Relaxed point defects in Sc4Hf3O12 (P-1)

Each is one defect in a periodic cell, named by the atoms that it adds and removes. Nearby atoms may have rearranged, and its site needn't be the most stable one. Unless it was free, the lattice is the bulk crystal's, which may come from another functional.

One interstitial O atom (Hf18O73Sc24, charge -1, atomic moments summing to 0.9 μB), loosely relaxed in r2SCAN:
115
Lattice="-7.1892 6.068 -0.0024 1.984 2.3596 -11.8184 -4.0895 -12.127 0.0025" pbc="T T T"
O -2.824 -8.808 -11.367
O -3.869 -2.731 -11.432
O -7.83 -1.276 -11.382
O -1.648 -1.253 -11.437
O -4.888 3.333 -11.356
O -2.701 4.81 -11.374
Sc -5.749 -1.907 -11.195
Sc 0.417 -1.864 -11.171
Sc -0.64 4.182 -11.177
O -0.765 1.612 -10.754
Hf -3.857 -4.774 -10.672
O -5.914 -4.39 -10.678
Hf -4.869 1.262 -10.674
Hf 1.306 1.311 -10.651
O -6.9 1.542 -10.738
O -3.467 -6.662 -9.984
O -4.434 -0.577 -9.915
O -5.479 5.529 -9.911
Sc -1.696 -7.81 -9.669
Sc -2.622 -1.752 -9.722
Sc -3.709 4.333 -9.659
O -2.365 -3.825 -9.618
O -8.56 -3.841 -9.357
O -3.489 2.193 -9.404
O -0.222 -2.265 -9.217
O -6.537 -2.128 -9.233
O -1.33 3.807 -9.213
Hf -7.719 1.803 -8.868
Hf -1.544 1.812 -8.877
Hf -6.605 -4.182 -8.702
O -4.576 -4.815 -8.55
O -1.744 -0.197 -8.508
O -8.229 -0.14 -8.529
O -6.925 -6.233 -8.44
O -5.754 1.263 -8.4
O 0.436 1.346 -8.438
Sc -4.493 -6.851 -8.066
Sc -6.542 5.292 -8.053
Sc -5.36 -0.832 -7.981
O -2.727 -7.976 -7.758
O -3.473 -1.882 -7.83
O -4.713 4.118 -7.792
O -5.637 -2.966 -7.243
O -1.371 -4.144 -6.962
Sc -9.607 -3.825 -7.015
Sc -4.45 2.22 -7.024
Sc -3.637 -3.755 -6.94
O -2.284 1.861 -6.934
O -7.605 -4.338 -6.776
Hf -7.659 -6.661 -6.557
Hf -1.583 -6.494 -6.593
Hf -2.43 -0.566 -6.586
O -5.612 -7.452 -6.395
O -0.508 -1.379 -6.384
O -6.755 -0.963 -6.363
O -3.466 -5.813 -6.303
O -4.337 0.164 -6.326
O -5.491 6.169 -6.347
O -3.842 -9.961 -5.456
O -8.792 -2.259 -5.476
O -5.979 2.202 -5.51
Hf -6.771 -2.854 -5.424
O -2.707 -2.389 -5.406
O -3.68 3.583 -5.45
O -4.985 -3.957 -5.239
Hf -0.693 -3.149 -5.224
Hf -1.634 2.961 -5.24
O -6.976 -5.961 -4.778
Sc 0.31 0.105 -4.777
Sc -5.887 0.231 -4.784
O -1.796 0.405 -4.833
O -8.077 0.598 -4.833
Sc -4.874 -5.982 -4.69
O -5.601 -1.692 -4.089
O -4.479 -7.857 -4.02
O -6.64 4.281 -4.026
Sc -2.658 -9.002 -3.776
Sc -4.836 3.18 -3.761
Sc -3.823 -2.917 -3.713
O -7.439 -3.498 -3.484
O -9.695 -5.034 -3.382
O -4.545 1.105 -3.421
O -3.537 -5.031 -3.297
O -1.302 -3.444 -3.263
O -2.238 2.59 -3.31
Hf -7.712 -5.502 -2.963
Hf -1.559 -5.476 -2.893
Hf -2.599 0.578 -2.938
O -8.067 -7.485 -2.589
O -8.954 -1.429 -2.613
O -2.946 -1.399 -2.599
O -5.782 -5.924 -2.391
O -6.801 0.179 -2.379
O -0.68 0.153 -2.322
Sc -6.614 -1.961 -2.184
Sc -5.464 -8.024 -2.101
Sc -7.568 4.124 -2.095
O -3.708 -9.213 -1.879
O -4.868 -3.15 -1.891
O -5.857 2.914 -1.856
O -8.479 -5.28 -1.055
Hf -10.531 -4.985 -1.103
Hf -4.378 -4.997 -1.126
O -3.376 0.805 -1.055
Hf -5.426 1.089 -1.083
O -2.309 -5.32 -1.003
Sc -8.615 -7.826 -0.596
Sc -9.638 -1.788 -0.623
Sc -3.51 -1.772 -0.628
O -4.351 -7.036 -0.473
O -6.579 -8.441 -0.423
O -7.575 -2.442 -0.438
O -1.427 -2.391 -0.399
O -5.398 -0.95 -0.404
O -6.415 5.114 -0.386

One interstitial Sc atom (Hf18O72Sc25, charge +3), loosely relaxed in r2SCAN:
115
Lattice="-7.1892 6.068 -0.0024 1.984 2.3596 -11.8184 -4.0895 -12.127 0.0025" pbc="T T T"
O -2.902 -8.761 -11.597
O -1.677 -1.293 -11.379
O -7.886 -1.155 -11.38
O -4.924 3.355 -11.412
O -2.712 4.718 -11.386
O -3.902 -2.726 -11.335
Sc -5.796 -1.8 -11.216
Sc -0.854 3.843 -11.169
Sc 0.367 -1.901 -11.149
O -5.957 -4.534 -10.759
Hf 1.279 1.291 -10.755
O -0.774 1.667 -10.762
Hf -4.842 1.334 -10.659
O -6.892 1.71 -10.712
Hf -3.948 -4.6 -10.458
O -5.554 5.545 -9.956
O -3.25 -6.506 -9.909
O -4.514 -0.536 -9.931
Sc -2.729 -1.679 -9.655
Sc -3.838 4.34 -9.694
O -8.601 -3.865 -9.546
Sc -8.573 -1.788 -9.477
O -3.438 2.264 -9.481
O -2.48 -3.768 -9.299
O -6.478 -2.267 -9.235
O -0.25 -2.229 -9.163
O -1.183 3.79 -9.151
Hf -6.736 -4.318 -8.868
Hf -1.541 1.807 -8.818
Hf -7.684 1.871 -8.821
O -7.054 -6.286 -8.504
O -4.729 -4.753 -8.462
O -1.882 -0.196 -8.459
O -7.889 -0.185 -8.386
O 0.416 1.334 -8.388
O -5.713 1.372 -8.433
Sc -4.366 -6.876 -8.05
Sc -5.535 -0.735 -8.045
Sc -6.541 5.32 -8.03
O -2.588 -8.016 -7.778
O -3.763 -1.918 -7.782
O -4.782 4.147 -7.79
O -7.478 -4.119 -6.961
Sc -3.387 -3.798 -7.045
O -2.358 1.973 -6.96
Sc -4.483 2.26 -7.01
O -1.258 -4.1 -6.924
Sc -9.616 -3.846 -6.937
Hf -7.656 -6.657 -6.571
Hf -2.551 -0.63 -6.563
Hf -8.638 -0.619 -6.513
O -5.596 -7.359 -6.424
O -3.316 -5.874 -6.387
O -6.631 -1.357 -6.363
O -0.493 -1.295 -6.358
O -4.4 0.198 -6.362
O -5.42 6.259 -6.306
O -4.908 -3.893 -5.516
O -2.646 -2.406 -5.462
O -5.928 2.168 -5.462
O -3.697 3.723 -5.461
O -3.912 -9.955 -5.43
O -8.821 -2.401 -5.396
Hf -0.588 -3.071 -5.258
Hf -1.691 2.986 -5.31
Hf -6.761 -3.104 -5.249
Sc -4.801 -5.915 -4.882
O -6.94 -5.639 -4.861
O -7.969 0.394 -4.863
O -1.881 0.399 -4.896
Sc -5.845 0.105 -4.816
Sc 0.247 0.095 -4.774
O -4.64 -7.814 -4.041
O -5.548 -1.781 -4.034
O -6.563 4.281 -4.042
Sc -2.862 -8.952 -3.768
Sc -3.789 -2.953 -3.793
Sc -4.79 3.099 -3.778
O -9.688 -5.009 -3.358
O -3.555 -5.036 -3.431
O -1.257 -3.507 -3.362
O -4.615 0.991 -3.391
O -2.442 2.552 -3.439
O -7.364 -3.474 -3.316
Hf -1.597 -5.511 -3.002
Hf -7.679 -5.442 -2.953
Hf -2.645 0.496 -3.001
O -2.893 -1.472 -2.657
O -9.147 -1.424 -2.672
O -7.939 -7.492 -2.586
O -0.658 0.062 -2.526
Sc -5.845 -7.974 -2.344
O -5.815 -5.897 -2.278
O -6.891 0.103 -2.337
Sc -7.597 4.041 -2.168
Sc -6.488 -1.973 -2.128
O -3.982 -9.326 -1.915
O -4.776 -3.18 -1.866
O -5.812 2.901 -1.893
Hf -10.476 -5.159 -1.364
Hf -5.483 1.032 -1.162
O -2.363 -5.368 -1.059
O -8.464 -5.225 -1.064
Hf -4.416 -4.994 -1.067
O -3.434 0.661 -1.111
Sc -3.505 -1.804 -0.671
Sc -9.469 -1.474 -0.654
Sc -8.621 -7.962 -0.605
O -6.425 5.091 -0.492
O -6.529 -8.598 -0.438
O -7.614 -2.351 -0.435
O -1.461 -2.41 -0.442
O -5.401 -0.987 -0.409
O -4.325 -7.07 -0.222
Sc -4.604 -9.096 -0.003

One interstitial Sc atom (Hf18O72Sc25, charge +2, atomic moments summing to 0.8 μB), loosely relaxed in r2SCAN:
115
Lattice="-7.1892 6.068 -0.0024 1.984 2.3596 -11.8184 -4.0895 -12.127 0.0025" pbc="T T T"
O -2.9 -8.793 -11.548
O -1.676 -1.292 -11.375
O -7.873 -1.189 -11.379
O -4.927 3.35 -11.411
O -2.714 4.723 -11.385
O -3.901 -2.712 -11.335
Sc 0.365 -1.897 -11.153
Sc -5.801 -1.814 -11.211
Sc -0.829 3.863 -11.146
O -5.96 -4.527 -10.76
Hf 1.282 1.296 -10.756
O -0.784 1.652 -10.756
Hf -4.854 1.326 -10.669
O -6.904 1.69 -10.722
Hf -3.929 -4.661 -10.526
O -5.559 5.539 -9.955
O -3.271 -6.567 -9.876
O -4.524 -0.536 -9.924
Sc -2.749 -1.703 -9.667
Sc -3.837 4.336 -9.697
O -8.601 -3.881 -9.526
Sc -8.6 -1.805 -9.48
O -3.455 2.252 -9.474
O -2.48 -3.796 -9.329
O -6.483 -2.272 -9.22
O -0.246 -2.241 -9.166
O -1.217 3.78 -9.135
Hf -6.716 -4.317 -8.87
Hf -1.553 1.794 -8.824
Hf -7.696 1.859 -8.83
O -7.066 -6.285 -8.51
O -4.727 -4.767 -8.458
O -1.892 -0.21 -8.462
O -7.904 -0.194 -8.381
O 0.403 1.328 -8.375
O -5.724 1.365 -8.429
Sc -4.362 -6.877 -8.062
Sc -5.544 -0.74 -8.045
Sc -6.544 5.314 -8.034
O -2.59 -8.03 -7.756
O -3.766 -1.928 -7.785
O -4.781 4.146 -7.788
Sc -3.391 -3.81 -7.059
O -7.476 -4.137 -6.958
O -2.362 1.964 -6.955
Sc -4.484 2.258 -7.015
O -1.26 -4.083 -6.931
Sc -9.615 -3.855 -6.936
Hf -7.656 -6.643 -6.576
Hf -2.552 -0.638 -6.562
Hf -8.637 -0.637 -6.507
O -5.606 -7.346 -6.427
O -3.312 -5.878 -6.386
O -6.631 -1.362 -6.36
O -0.492 -1.293 -6.36
O -4.402 0.193 -6.362
O -5.425 6.255 -6.301
O -4.903 -3.889 -5.522
O -2.646 -2.409 -5.46
O -5.925 2.172 -5.462
O -3.697 3.729 -5.464
O -3.917 -9.951 -5.433
O -8.812 -2.414 -5.393
Hf -0.586 -3.064 -5.258
Hf -1.691 3.003 -5.317
Hf -6.762 -3.118 -5.244
Sc -4.802 -5.906 -4.884
O -6.942 -5.622 -4.863
O -7.966 0.402 -4.868
O -1.879 0.381 -4.889
Sc -5.843 0.107 -4.81
Sc 0.252 0.108 -4.761
O -4.639 -7.799 -4.062
O -5.547 -1.779 -4.035
O -6.561 4.294 -4.039
Sc -2.867 -8.952 -3.757
Sc -3.785 -2.948 -3.789
Sc -4.783 3.105 -3.779
O -9.69 -4.994 -3.364
O -3.541 -5.029 -3.446
O -1.246 -3.492 -3.358
O -4.604 0.999 -3.394
O -2.427 2.561 -3.443
O -7.351 -3.475 -3.309
Hf -1.585 -5.497 -2.997
Hf -2.633 0.506 -2.993
Hf -7.702 -5.444 -2.95
O -2.895 -1.461 -2.654
O -9.114 -1.414 -2.687
O -7.935 -7.489 -2.601
O -0.659 0.092 -2.494
Sc -5.818 -7.957 -2.34
O -5.816 -5.88 -2.296
O -6.873 0.114 -2.346
Sc -7.575 4.068 -2.156
Sc -6.49 -1.969 -2.126
O -3.962 -9.266 -1.945
O -4.77 -3.173 -1.867
O -5.802 2.901 -1.899
Hf -10.489 -5.102 -1.297
Hf -5.473 1.039 -1.153
O -2.353 -5.353 -1.064
O -8.458 -5.233 -1.06
Hf -4.419 -4.998 -1.066
O -3.422 0.68 -1.101
Sc -3.503 -1.807 -0.667
Sc -9.497 -1.494 -0.675
Sc -8.616 -7.946 -0.61
O -6.427 5.077 -0.489
O -6.546 -8.568 -0.442
O -7.612 -2.356 -0.438
O -1.462 -2.41 -0.446
O -5.399 -0.983 -0.411
O -4.327 -7.035 -0.273
Sc -4.606 -9.094 -0.001

One interstitial Hf atom (Hf19O72Sc24, charge +4), loosely relaxed in r2SCAN:
115
Lattice="-7.1892 6.068 -0.0024 1.984 2.3596 -11.8184 -4.0895 -12.127 0.0025" pbc="T T T"
O -2.911 -8.737 -11.618
O -1.677 -1.295 -11.387
O -4.922 3.359 -11.412
O -2.712 4.711 -11.39
O -3.898 -2.723 -11.332
O -7.899 -1.09 -11.338
Sc -5.782 -1.786 -11.22
Sc -0.904 3.787 -11.175
Sc 0.368 -1.904 -11.145
O -5.941 -4.559 -10.759
O -0.774 1.661 -10.763
Hf 1.275 1.274 -10.736
O -6.876 1.744 -10.7
Hf -4.822 1.343 -10.648
Hf -3.945 -4.545 -10.399
O -5.549 5.543 -9.954
O -3.227 -6.475 -9.919
O -4.506 -0.532 -9.933
Sc -3.842 4.339 -9.692
O -8.584 -3.861 -9.571
Sc -2.705 -1.656 -9.649
O -3.41 2.277 -9.499
Sc -8.516 -1.794 -9.43
O -2.468 -3.745 -9.272
O -6.454 -2.279 -9.24
O -0.258 -2.217 -9.157
O -1.148 3.788 -9.152
Hf -6.738 -4.337 -8.869
Hf -1.53 1.812 -8.807
Hf -7.663 1.884 -8.805
O -7.037 -6.3 -8.498
O -1.866 -0.186 -8.45
O -4.725 -4.742 -8.449
O -7.857 -0.177 -8.377
O 0.438 1.34 -8.411
O -5.693 1.384 -8.437
Sc -4.371 -6.878 -8.036
Sc -5.521 -0.732 -8.043
Sc -6.537 5.324 -8.025
O -2.572 -8.005 -7.784
O -3.756 -1.911 -7.784
O -4.781 4.149 -7.789
O -7.481 -4.12 -6.968
Sc -3.382 -3.789 -7.034
O -2.365 1.981 -6.968
Sc -4.483 2.268 -6.998
O -1.255 -4.12 -6.913
Sc -9.616 -3.842 -6.932
Hf -7.658 -6.66 -6.563
Hf -2.551 -0.632 -6.563
Hf -8.632 -0.602 -6.51
O -5.592 -7.365 -6.423
O -3.317 -5.876 -6.383
O -6.629 -1.361 -6.369
O -0.493 -1.296 -6.357
O -4.399 0.2 -6.363
O -5.421 6.262 -6.311
O -4.906 -3.896 -5.513
O -2.646 -2.406 -5.464
O -5.928 2.165 -5.463
O -3.7 3.726 -5.456
O -3.912 -9.953 -5.435
O -8.825 -2.396 -5.397
Hf -6.759 -3.102 -5.256
Hf -0.587 -3.071 -5.258
Hf -1.698 2.968 -5.313
Sc -4.801 -5.92 -4.887
O -6.937 -5.639 -4.853
O -7.962 0.384 -4.855
O -1.884 0.419 -4.908
Sc -5.844 0.098 -4.829
Sc 0.244 0.085 -4.786
O -4.656 -7.826 -4.034
O -5.548 -1.783 -4.034
O -6.571 4.275 -4.04
Sc -2.857 -8.95 -3.782
Sc -3.791 -2.958 -3.798
Sc -4.806 3.095 -3.782
O -9.692 -5.019 -3.374
O -3.577 -5.042 -3.408
O -1.273 -3.515 -3.371
O -4.637 0.979 -3.386
O -2.475 2.543 -3.446
O -7.382 -3.46 -3.321
Hf -1.608 -5.515 -3.014
Hf -7.679 -5.423 -2.951
Hf -2.668 0.481 -3.019
O -2.886 -1.485 -2.662
O -9.183 -1.421 -2.669
O -7.965 -7.482 -2.582
O -0.671 0.041 -2.552
Sc -5.905 -7.966 -2.393
O -5.834 -5.901 -2.251
O -6.919 0.088 -2.318
Sc -7.62 4.019 -2.174
Sc -6.483 -1.973 -2.131
O -4.007 -9.359 -1.902
O -4.78 -3.177 -1.869
O -5.821 2.897 -1.89
Hf -10.474 -5.219 -1.425
Hf -5.503 1.023 -1.172
O -2.362 -5.361 -1.059
O -8.479 -5.199 -1.063
Hf -4.413 -4.978 -1.086
O -3.448 0.629 -1.124
Sc -3.506 -1.801 -0.674
Sc -8.636 -7.974 -0.601
Sc -9.421 -1.418 -0.644
O -6.516 -8.661 -0.481
O -6.431 5.087 -0.493
O -1.461 -2.408 -0.434
O -7.613 -2.343 -0.432
O -5.402 -0.991 -0.41
O -4.313 -7.09 -0.203
Hf -4.604 -9.091 0

One interstitial Hf atom (Hf19O72Sc24, charge +3, atomic moments summing to 0.8 μB), loosely relaxed in r2SCAN:
115
Lattice="-7.1892 6.068 -0.0024 1.984 2.3596 -11.8184 -4.0895 -12.127 0.0025" pbc="T T T"
O -2.921 -8.775 -11.571
O -1.675 -1.295 -11.382
O -4.924 3.355 -11.412
O -2.715 4.714 -11.389
O -3.899 -2.71 -11.335
O -7.885 -1.106 -11.327
Sc -5.784 -1.797 -11.212
Sc -0.88 3.801 -11.158
Sc 0.366 -1.901 -11.147
O -5.937 -4.558 -10.766
O -0.787 1.646 -10.757
Hf -4.835 1.337 -10.658
Hf 1.277 1.282 -10.739
O -6.885 1.729 -10.709
Hf -3.919 -4.611 -10.475
O -5.556 5.537 -9.953
O -3.233 -6.547 -9.879
O -4.515 -0.532 -9.925
Sc -2.728 -1.683 -9.662
Sc -3.842 4.338 -9.695
O -8.581 -3.875 -9.553
O -3.43 2.267 -9.49
Sc -8.544 -1.807 -9.43
O -2.467 -3.776 -9.307
O -6.461 -2.282 -9.227
O -0.253 -2.227 -9.157
O -1.182 3.778 -9.139
Hf -6.712 -4.336 -8.877
Hf -1.542 1.798 -8.813
Hf -7.675 1.873 -8.813
O -7.051 -6.296 -8.508
O -4.717 -4.764 -8.455
O -1.878 -0.202 -8.455
O -7.87 -0.187 -8.368
O 0.426 1.333 -8.399
O -5.704 1.377 -8.433
Sc -4.362 -6.882 -8.049
Sc -5.531 -0.737 -8.042
Sc -6.541 5.319 -8.028
O -2.575 -8.023 -7.759
O -3.759 -1.923 -7.786
O -4.781 4.149 -7.789
O -7.475 -4.136 -6.968
Sc -3.386 -3.803 -7.05
O -2.369 1.971 -6.963
Sc -4.486 2.266 -7.004
O -1.257 -4.101 -6.919
Sc -9.613 -3.851 -6.931
Hf -7.655 -6.646 -6.571
Hf -2.552 -0.638 -6.563
Hf -8.633 -0.622 -6.502
O -5.602 -7.351 -6.429
O -3.313 -5.879 -6.381
O -6.627 -1.367 -6.362
O -0.493 -1.293 -6.358
O -4.402 0.195 -6.363
O -5.426 6.258 -6.304
O -4.902 -3.892 -5.519
O -2.646 -2.409 -5.463
O -5.926 2.17 -5.461
O -3.701 3.732 -5.462
O -3.916 -9.95 -5.438
O -8.815 -2.41 -5.391
Hf -0.586 -3.063 -5.258
Hf -1.696 2.987 -5.322
Hf -6.762 -3.116 -5.249
Sc -4.804 -5.91 -4.889
O -6.943 -5.624 -4.853
O -7.959 0.395 -4.861
O -1.881 0.399 -4.901
Sc -5.842 0.1 -4.821
Sc 0.247 0.1 -4.771
O -4.655 -7.807 -4.059
O -5.547 -1.783 -4.035
O -6.568 4.288 -4.037
Sc -2.867 -8.947 -3.77
Sc -3.788 -2.953 -3.795
Sc -4.796 3.102 -3.782
O -2.461 2.553 -3.456
O -9.7 -4.998 -3.367
O -3.564 -5.034 -3.421
O -1.261 -3.5 -3.367
O -4.625 0.987 -3.391
O -7.367 -3.464 -3.312
Hf -1.596 -5.501 -3.008
Hf -2.654 0.493 -3.01
Hf -7.704 -5.424 -2.944
O -2.889 -1.474 -2.662
O -9.148 -1.412 -2.683
O -7.957 -7.479 -2.594
O -0.671 0.071 -2.516
Sc -5.875 -7.954 -2.391
O -5.836 -5.887 -2.268
O -6.899 0.099 -2.33
Sc -7.598 4.047 -2.162
Sc -6.485 -1.972 -2.128
O -4 -9.286 -1.943
O -4.772 -3.171 -1.869
O -5.812 2.898 -1.898
Hf -10.501 -5.151 -1.348
Hf -5.491 1.03 -1.164
O -2.35 -5.346 -1.064
O -8.483 -5.2 -1.055
Hf -4.415 -4.985 -1.083
O -3.44 0.642 -1.114
Sc -3.503 -1.803 -0.672
Sc -9.444 -1.432 -0.663
Sc -8.633 -7.963 -0.608
O -6.531 -8.647 -0.49
O -6.429 5.075 -0.49
O -1.462 -2.408 -0.438
O -7.611 -2.346 -0.433
O -5.401 -0.988 -0.411
O -4.305 -7.053 -0.25
Hf -4.604 -9.094 -0.002

O in place of one Sc atom (Hf18O73Sc23, charge +1, atomic moments summing to 1.7 μB), loosely relaxed in r2SCAN:
114
Lattice="-7.1892 6.068 -0.0024 1.984 2.3596 -11.8184 -4.0895 -12.127 0.0025" pbc="T T T"
O -2.864 -8.777 -11.495
O -7.831 -1.285 -11.434
O -1.659 -1.255 -11.371
O -2.73 4.796 -11.39
O -3.849 -2.727 -11.343
O -4.924 3.35 -11.341
Sc -5.759 -1.906 -11.175
Sc 0.374 -1.863 -11.174
Sc -0.661 4.176 -11.2
Hf 1.333 1.313 -10.881
O -5.9 -4.47 -10.754
Hf -3.861 -4.779 -10.681
Hf -4.916 1.268 -10.727
O -6.957 1.512 -10.748
O -0.717 1.527 -10.655
O -3.483 -6.654 -9.888
O -4.412 -0.527 -9.918
O -5.597 5.611 -9.887
Sc -1.679 -7.836 -9.81
O -8.56 -3.842 -9.661
Sc -2.671 -1.762 -9.683
Sc -3.782 4.356 -9.696
O -2.461 -3.866 -9.424
O -3.576 2.221 -9.373
O -0.242 -2.331 -9.192
O -6.409 -2.224 -9.188
O -1.381 3.802 -9.246
Hf -6.736 -4.205 -8.869
Hf -7.738 1.722 -8.875
Hf -1.701 1.851 -8.889
O -6.928 -6.278 -8.52
O -4.733 -4.699 -8.459
O -8.24 -0.288 -8.468
O -1.691 -0.186 -8.422
O -5.795 1.266 -8.367
O 0.479 1.627 -8.253
Sc -4.685 -6.751 -8.133
Sc -6.598 5.227 -8.059
Sc -5.399 -0.783 -8.043
O -2.885 -8.384 -7.879
O -3.639 -1.943 -7.793
O -4.781 4.207 -7.765
O -2.916 -9.655 -7.405
Sc -3.418 -3.864 -7.043
Sc -4.454 2.272 -7.011
O -7.338 -4.297 -6.91
O -1.277 -4.201 -6.935
O -2.292 2.033 -6.947
Hf -7.605 -6.546 -6.567
O -3.36 -5.965 -6.458
Hf -2.463 -0.688 -6.532
Hf -8.61 -0.506 -6.465
O -5.633 -7.318 -6.403
O -0.448 -1.394 -6.361
O -6.602 -1.282 -6.413
O -4.307 0.19 -6.37
O -5.518 6.135 -6.241
O -4.906 -3.881 -5.503
O -5.884 2.163 -5.481
O -3.698 3.738 -5.452
O -2.617 -2.465 -5.448
O -8.766 -2.204 -5.39
Hf -6.828 -3.071 -5.311
O -4 -10.022 -5.195
Hf -0.58 -3.172 -5.217
Hf -1.662 3.058 -5.234
Sc -4.807 -5.906 -4.82
O -6.935 -5.711 -4.812
Sc -5.776 0.126 -4.817
O -1.913 0.279 -4.835
O -7.918 0.514 -4.841
Sc 0.212 0.143 -4.627
O -5.578 -1.764 -4.052
O -4.565 -7.769 -4.035
O -6.58 4.26 -4.034
Sc -2.757 -8.994 -3.83
Sc -3.808 -2.929 -3.768
Sc -4.764 3.148 -3.761
O -3.51 -5.016 -3.433
O -7.412 -3.488 -3.388
O -4.582 1.034 -3.37
O -2.334 2.577 -3.351
O -9.672 -5.028 -3.309
O -1.24 -3.495 -3.309
Hf -7.687 -5.499 -2.925
Hf -2.624 0.545 -2.936
Hf -8.753 0.558 -2.905
O -7.964 -7.492 -2.599
O -9.027 -1.427 -2.621
O -2.92 -1.439 -2.621
O -0.662 0.146 -2.452
O -5.778 -5.888 -2.315
O -6.839 0.139 -2.308
Sc -6.575 -1.966 -2.156
Sc -7.548 4.085 -2.174
Sc -5.531 -8.003 -2.129
O -3.778 -9.191 -1.915
O -4.808 -3.153 -1.869
O -5.805 2.905 -1.884
Hf -10.506 -4.967 -1.218
Hf -4.399 -4.984 -1.079
Hf -5.434 1.073 -1.104
O -8.457 -5.283 -1.038
O -2.344 -5.294 -1.033
O -3.384 0.712 -1.02
Sc -9.671 -1.801 -0.671
Sc -8.6 -7.856 -0.645
Sc -3.512 -1.785 -0.642
O -6.422 5.111 -0.555
O -1.433 -2.425 -0.475
O -6.56 -8.495 -0.416
O -4.371 -7.039 -0.404
O -7.59 -2.439 -0.43
O -5.404 -0.964 -0.379

O in place of one Sc atom (Hf18O73Sc23, charge -1), loosely relaxed in r2SCAN:
114
Lattice="-7.1892 6.068 -0.0024 1.984 2.3596 -11.8184 -4.0895 -12.127 0.0025" pbc="T T T"
O -2.875 -8.786 -11.455
O -7.832 -1.286 -11.423
O -1.656 -1.265 -11.369
O -4.918 3.34 -11.368
O -2.725 4.799 -11.418
O -3.846 -2.719 -11.346
Sc -5.761 -1.912 -11.167
Sc 0.389 -1.855 -11.151
Sc -0.664 4.186 -11.206
O -5.877 -4.463 -10.756
Hf 1.306 1.321 -10.777
Hf -3.851 -4.776 -10.669
Hf -4.899 1.274 -10.727
O -6.944 1.52 -10.743
O -0.777 1.518 -10.693
O -3.471 -6.64 -9.922
O -4.423 -0.529 -9.918
O -5.559 5.578 -9.898
Sc -1.683 -7.848 -9.761
O -8.494 -3.832 -9.686
Sc -2.673 -1.749 -9.676
Sc -3.744 4.33 -9.694
O -2.44 -3.851 -9.441
O -3.532 2.193 -9.423
O -1.402 3.821 -9.255
O -0.216 -2.306 -9.175
O -6.386 -2.224 -9.186
Hf -6.714 -4.221 -8.854
Hf -7.72 1.761 -8.857
Hf -1.646 1.84 -8.867
O -6.988 -6.261 -8.528
O -4.696 -4.735 -8.47
O -8.195 -0.262 -8.462
O 0.489 1.677 -8.52
O -1.764 -0.181 -8.427
O -5.777 1.277 -8.37
Sc -4.618 -6.805 -8.112
Sc -5.422 -0.781 -8.039
Sc -6.479 5.264 -7.992
O -2.846 -8.226 -7.933
O -3.668 -1.96 -7.789
O -4.73 4.132 -7.825
O -2.988 -9.611 -7.465
Sc -3.412 -3.869 -7.03
Sc -4.443 2.273 -6.998
O -7.224 -4.267 -6.905
O -1.285 -4.141 -6.945
O -2.294 2.034 -6.932
Hf -7.688 -6.496 -6.569
Hf -2.481 -0.695 -6.536
Hf -8.652 -0.624 -6.494
O -5.632 -7.297 -6.391
O -3.347 -5.941 -6.412
O -0.485 -1.401 -6.39
O -6.615 -1.313 -6.403
O -4.332 0.179 -6.355
O -5.489 6.143 -6.319
O -4.881 -3.879 -5.459
O -5.913 2.156 -5.473
O -2.638 -2.464 -5.437
O -8.769 -2.28 -5.373
O -3.718 3.741 -5.449
Hf -6.818 -3.106 -5.289
Hf -0.597 -3.14 -5.229
Hf -1.666 3.093 -5.238
O -4.06 -10.019 -5.093
O -7.97 0.45 -4.871
Sc -4.82 -5.902 -4.83
O -6.947 -5.68 -4.802
Sc -5.815 0.119 -4.811
Sc 0.307 0.133 -4.786
O -1.901 0.239 -4.841
O -4.575 -7.743 -4.012
O -5.573 -1.765 -4.041
O -6.601 4.269 -4.034
Sc -2.791 -9.029 -3.812
Sc -3.804 -2.937 -3.757
Sc -4.78 3.148 -3.764
O -3.537 -5.028 -3.387
O -4.585 1.029 -3.376
O -2.357 2.589 -3.356
O -9.674 -5.05 -3.305
O -7.392 -3.495 -3.346
O -1.25 -3.508 -3.32
Hf -2.598 0.548 -2.961
Hf -7.699 -5.499 -2.908
Hf -1.577 -5.525 -2.918
O -7.987 -7.492 -2.597
O -9.048 -1.438 -2.61
O -2.904 -1.442 -2.617
O -0.684 0.151 -2.389
O -5.8 -5.896 -2.279
O -6.843 0.141 -2.343
Sc -7.576 4.106 -2.16
Sc -5.534 -8.004 -2.12
Sc -6.565 -1.965 -2.145
O -3.794 -9.208 -1.901
O -4.804 -3.153 -1.862
O -5.828 2.908 -1.895
Hf -10.527 -4.987 -1.183
Hf -4.384 -4.987 -1.081
Hf -5.429 1.077 -1.127
O -8.472 -5.297 -1.023
O -2.326 -5.284 -1.034
O -3.382 0.73 -1.04
Sc -9.668 -1.817 -0.653
Sc -8.616 -7.845 -0.635
Sc -3.501 -1.786 -0.638
O -6.436 5.101 -0.511
O -6.565 -8.487 -0.423
O -4.359 -7.036 -0.405
O -7.589 -2.443 -0.43
O -1.434 -2.413 -0.447
O -5.41 -0.965 -0.416
